Relaxed structures: Fm-3m LiF(100) on P-3m1 MgAl2C2(0001)

6 cells of LiF(100) on 5 of MgAl2C2(0001), with [01-1] along [1-100]; the film is strained by +3.9% and +0.0% in the plane and −1.1% along its normal. The learned potential PET-MAD placed the film on the substrate, for up to three pairs of terminations. DFT then relaxed up to 6 Å on each side of the interface, with the rest of the substrate held and the rest of the film rigid, and the same atoms of each slab alone.

The interface (40 Al, 40 C, 54 F, 54 Li and 20 Mg atoms), relaxed in r2SCAN+rVV10:
208
Lattice="0 5.8304 0 -8.4155 -2.9152 0 0 0 53.76" pbc="T T F"
Al -6.733 -1.94 7.178
Al -5.05 0.975 7.178
Al -1.684 0.975 7.178
Al -3.367 3.89 7.178
Al -0.001 3.89 7.178
C -5.05 -0.969 7.609
C -6.733 1.946 7.609
C -3.367 1.946 7.609
C 0 1.946 7.609
C -1.683 4.861 7.609
Mg -8.415 -2.911 9.195
Mg -6.731 0.004 9.195
Mg -3.365 0.004 9.195
Mg -5.048 2.919 9.195
Mg -1.682 2.919 9.195
C -6.732 -1.942 10.751
C -5.049 0.973 10.751
C -1.682 0.973 10.751
C -3.365 3.888 10.751
C 0.001 3.888 10.751
Al -5.05 -0.971 11.212
Al -6.733 1.945 11.212
Al -3.367 1.944 11.212
Al -0.001 1.944 11.212
Al -1.684 4.86 11.212
Al -6.732 -1.944 12.944
Al -5.049 0.972 12.944
Al -1.683 0.972 12.944
Al -3.366 3.887 12.944
Al 0 3.887 12.944
C -5.049 -0.972 13.408
C -6.732 1.944 13.408
C -3.366 1.944 13.408
C 0 1.944 13.408
C -1.683 4.859 13.408
Mg -6.732 0 14.962
Mg -3.366 0 14.962
Mg 0 0 14.962
Mg -5.049 2.915 14.962
Mg -1.683 2.915 14.962
C -6.732 -1.944 16.515
C -5.049 0.972 16.515
C -1.683 0.972 16.515
C -3.366 3.887 16.515
C 0 3.887 16.515
Al -5.049 -0.972 16.98
Al -6.732 1.944 16.98
Al -3.366 1.944 16.98
Al 0 1.944 16.98
Al -1.683 4.859 16.98
Al -6.732 -1.944 18.704
Al -5.049 0.972 18.704
Al -1.683 0.972 18.704
Al -3.366 3.887 18.704
Al 0 3.887 18.704
C -5.049 -0.972 19.168
C -6.732 1.944 19.168
C -3.366 1.944 19.168
C 0 1.944 19.168
C -1.683 4.859 19.168
Mg -6.732 0 20.722
Mg -3.366 0 20.722
Mg 0 0 20.722
Mg -5.049 2.915 20.722
Mg -1.683 2.915 20.722
C -6.732 -1.944 22.276
C -5.049 0.972 22.276
C -1.683 0.972 22.276
C -3.366 3.887 22.276
C 0 3.887 22.276
Al -5.049 -0.972 22.74
Al -6.732 1.944 22.74
Al -3.366 1.944 22.74
Al 0 1.944 22.74
Al -1.683 4.859 22.74
Al -6.738 -1.935 24.474
Al -5.042 0.968 24.467
Al -1.678 0.98 24.474
Al -3.374 3.883 24.467
Al 0 3.882 24.461
C -5.049 -0.972 24.933
C -6.732 1.943 24.932
C -3.367 1.944 24.933
C 0 1.948 24.929
C -1.683 4.858 24.932
Mg -3.301 -0.019 26.485
Mg -6.71 0.056 26.496
Mg -5.114 2.897 26.485
Mg -1.705 2.972 26.496
Mg 0 5.777 26.494
C -6.716 -1.941 28.052
C -5.082 0.982 28.11
C -1.698 0.974 28.051
C -3.332 3.897 28.109
C 0 3.896 28.098
Al -5.022 -0.96 28.432
Al -3.392 1.955 28.43
Al 0.001 1.955 28.37
Al -6.761 1.97 28.592
Al -1.655 4.886 28.592
F -6.94 2.102 30.646
F -1.479 5.018 30.645
Li -5.492 0.687 30.835
Li -0.002 3.535 30.787
Li -2.928 3.601 30.834
Li -2.748 0.736 30.941
Li -5.674 3.651 30.94
F -7.048 -0.768 31.021
F -4.279 -0.791 30.969
Li -0.004 0.759 30.95
F -4.142 2.125 30.97
F -1.375 2.148 31.022
F -0.003 0.606 32.848
Li -4.22 -0.775 32.87
Li -7.011 -0.736 32.88
F -2.783 0.647 32.877
F -5.616 0.709 32.88
Li -7.005 2.112 32.904
Li -4.201 2.14 32.871
Li -1.41 2.179 32.88
F -5.639 3.562 32.877
F -2.805 3.625 32.88
F -0.003 3.653 32.856
Li -1.416 5.027 32.905
F -7.025 -0.776 34.826
F -4.221 -0.778 34.837
Li -5.605 0.684 34.838
Li -2.805 0.677 34.833
Li -0.003 0.673 34.829
F -7.015 2.135 34.85
F -4.201 2.138 34.837
F -1.396 2.139 34.826
Li -5.616 3.592 34.833
Li -2.816 3.599 34.838
Li -0.003 3.603 34.841
F -1.406 5.05 34.85
Li -7.016 -0.778 36.8
Li -4.211 -0.778 36.8
F -5.613 0.68 36.8
F -2.808 0.68 36.8
F -0.003 0.68 36.8
Li -7.016 2.138 36.8
Li -4.211 2.138 36.8
Li -1.405 2.138 36.8
F -5.613 3.595 36.8
F -2.808 3.595 36.8
F -0.003 3.595 36.8
Li -1.405 5.053 36.8
F -7.016 -0.778 38.762
F -4.211 -0.778 38.762
Li -5.613 0.68 38.762
Li -2.808 0.68 38.762
Li -0.003 0.68 38.762
F -7.016 2.138 38.762
F -4.211 2.138 38.762
F -1.405 2.138 38.762
Li -5.613 3.595 38.762
Li -2.808 3.595 38.762
Li -0.003 3.595 38.762
F -1.405 5.053 38.762
Li -7.016 -0.778 40.724
Li -4.211 -0.778 40.724
F -5.613 0.68 40.724
F -2.808 0.68 40.724
F -0.003 0.68 40.724
Li -7.016 2.138 40.724
Li -4.211 2.138 40.724
Li -1.405 2.138 40.724
F -5.613 3.595 40.724
F -2.808 3.595 40.724
F -0.003 3.595 40.724
Li -1.405 5.053 40.724
F -7.016 -0.778 42.686
F -4.211 -0.778 42.686
Li -5.613 0.68 42.686
Li -2.808 0.68 42.686
Li -0.003 0.68 42.686
F -7.016 2.138 42.686
F -4.211 2.138 42.686
F -1.405 2.138 42.686
Li -5.613 3.595 42.686
Li -2.808 3.595 42.686
Li -0.003 3.595 42.686
F -1.405 5.053 42.686
Li -7.01 -0.775 44.663
Li -4.205 -0.775 44.663
F -5.611 0.679 44.651
F -2.805 0.679 44.651
F 0 0.679 44.651
Li -7.01 2.14 44.663
Li -4.205 2.14 44.663
Li -1.4 2.14 44.663
F -5.611 3.594 44.651
F -2.805 3.594 44.651
F 0 3.594 44.651
Li -1.4 5.056 44.663
Li -5.612 0.678 46.577
Li -2.807 0.678 46.577
Li -0.001 0.679 46.577
Li -5.612 3.594 46.577
Li -2.807 3.594 46.577
Li -0.001 3.594 46.577
F -7.011 -0.778 46.657
F -4.205 -0.778 46.657
F -7.011 2.137 46.657
F -4.205 2.137 46.657
F -1.4 2.137 46.657
F -1.4 5.052 46.657

The strained slab of Fm-3m LiF(100) alone (54 F and 54 Li atoms), relaxed in r2SCAN+rVV10:
108
Lattice="0 5.8304 0 -8.4155 -2.9152 0 0 0 28.8" pbc="T T F"
F -7.014 -0.782 6.521
F -4.209 -0.782 6.521
F -7.014 2.134 6.521
F -4.209 2.134 6.521
F -1.404 2.134 6.521
F -1.403 5.05 6.521
Li -5.612 0.673 6.58
Li -2.805 0.676 6.58
Li -0.001 0.674 6.58
Li -5.614 3.589 6.58
Li -2.81 3.591 6.58
Li -0.004 3.589 6.58
Li -7.017 -0.782 8.498
Li -4.212 -0.784 8.498
F -5.611 0.676 8.51
F -2.805 0.677 8.51
F 0 0.677 8.511
Li -7.013 2.133 8.498
Li -4.21 2.133 8.498
Li -1.405 2.135 8.498
F -5.611 3.591 8.511
F -2.806 3.592 8.511
F -0.001 3.591 8.511
Li -1.405 5.051 8.498
F -7.014 -0.781 10.473
F -4.209 -0.781 10.473
Li -5.613 0.677 10.474
Li -2.808 0.676 10.474
Li -0.003 0.677 10.474
F -7.014 2.135 10.473
F -4.208 2.135 10.473
F -1.403 2.135 10.473
Li -5.614 3.592 10.475
Li -2.808 3.592 10.473
Li -0.004 3.592 10.474
F -1.403 5.05 10.473
Li -7.014 -0.78 12.439
Li -4.209 -0.78 12.439
F -5.612 0.678 12.439
F -2.806 0.678 12.439
F -0.001 0.678 12.439
Li -7.014 2.135 12.439
Li -4.209 2.135 12.439
Li -1.404 2.135 12.439
F -5.612 3.593 12.439
F -2.806 3.593 12.439
F -0.001 3.593 12.439
Li -1.404 5.05 12.439
F -7.014 -0.78 14.401
F -4.209 -0.78 14.401
Li -5.612 0.678 14.401
Li -2.806 0.678 14.401
Li -0.001 0.678 14.401
F -7.014 2.135 14.401
F -4.209 2.135 14.401
F -1.404 2.135 14.401
Li -5.612 3.593 14.401
Li -2.806 3.593 14.401
Li -0.001 3.593 14.401
F -1.404 5.05 14.401
Li -7.014 -0.78 16.363
Li -4.209 -0.78 16.363
F -5.612 0.678 16.363
F -2.806 0.678 16.363
F -0.001 0.678 16.363
Li -7.014 2.135 16.363
Li -4.209 2.135 16.363
Li -1.404 2.135 16.363
F -5.612 3.593 16.363
F -2.806 3.593 16.363
F -0.001 3.593 16.363
Li -1.404 5.05 16.363
F -7.014 -0.78 18.325
F -4.209 -0.78 18.325
Li -5.612 0.678 18.325
Li -2.806 0.678 18.325
Li -0.001 0.678 18.325
F -7.014 2.135 18.325
F -4.209 2.135 18.325
F -1.404 2.135 18.325
Li -5.612 3.593 18.325
Li -2.806 3.593 18.325
Li -0.001 3.593 18.325
F -1.404 5.05 18.325
F -8.414 -2.239 20.291
Li -7.009 -0.777 20.303
Li -4.203 -0.777 20.303
F -8.414 0.676 20.291
F -5.609 0.676 20.291
F -2.804 0.677 20.291
Li -7.009 2.138 20.303
Li -4.203 2.138 20.303
Li -1.398 2.138 20.303
F -5.609 3.592 20.291
F -2.804 3.592 20.291
Li -1.398 5.053 20.303
Li -5.61 0.676 22.216
Li -2.805 0.676 22.216
Li 0 0.676 22.216
Li -5.61 3.591 22.216
Li -2.805 3.591 22.216
Li 0 3.591 22.216
F -7.009 -0.781 22.296
F -4.204 -0.781 22.296
F -7.009 2.135 22.296
F -4.204 2.135 22.296
F -1.399 2.135 22.296
F -1.399 5.05 22.296
